Relaxed crystal structures

DyCr2Si2C (P4/mmm), relaxed in r2SCAN:
{"group": "P4/mmm", "cell": {"a": 3.944, "c": 5.332}, "sites": [["Dy", "1a", 0, 0, 0], ["Cr", "2e", 0, 0.5, 0.5], ["Si", "2h", 0.5, 0.5, 0.2225], ["C", "1b", 0, 0, 0.5]]}

DyCr2Si2C (P4/mmm), relaxed in PBEsol:
{"group": "P4/mmm", "cell": {"a": 3.915, "c": 5.178}, "sites": [["Dy", "1a", 0, 0, 0], ["Cr", "2e", 0, 0.5, 0.5], ["Si", "2h", 0.5, 0.5, 0.2299], ["C", "1b", 0, 0, 0.5]]}

Ta3SiC (Pnma), relaxed in r2SCAN:
{"group": "Pnma", "cell": {"a": 6.258, "b": 8.206, "c": 5.553}, "sites": [["Si", "4c", 0.1159, 0.25, 0.9429], ["C", "4b", 0, 0, 0.5], ["Ta", "4c", 0.4868, 0.25, 0.125], ["Ta", "8d", 0.3182, 0.0525, 0.6585]]}

V2GeC (P63/mmc), no spin, relaxed in r2SCAN:
{"group": "P6_3/mmc", "cell": {"a": 3.001, "c": 12.028}, "sites": [["V", "4f", "1/3", "2/3", 0.5888], ["Ge", "2c", "1/3", "2/3", 0.25], ["C", "2a", 0, 0, 0]]}
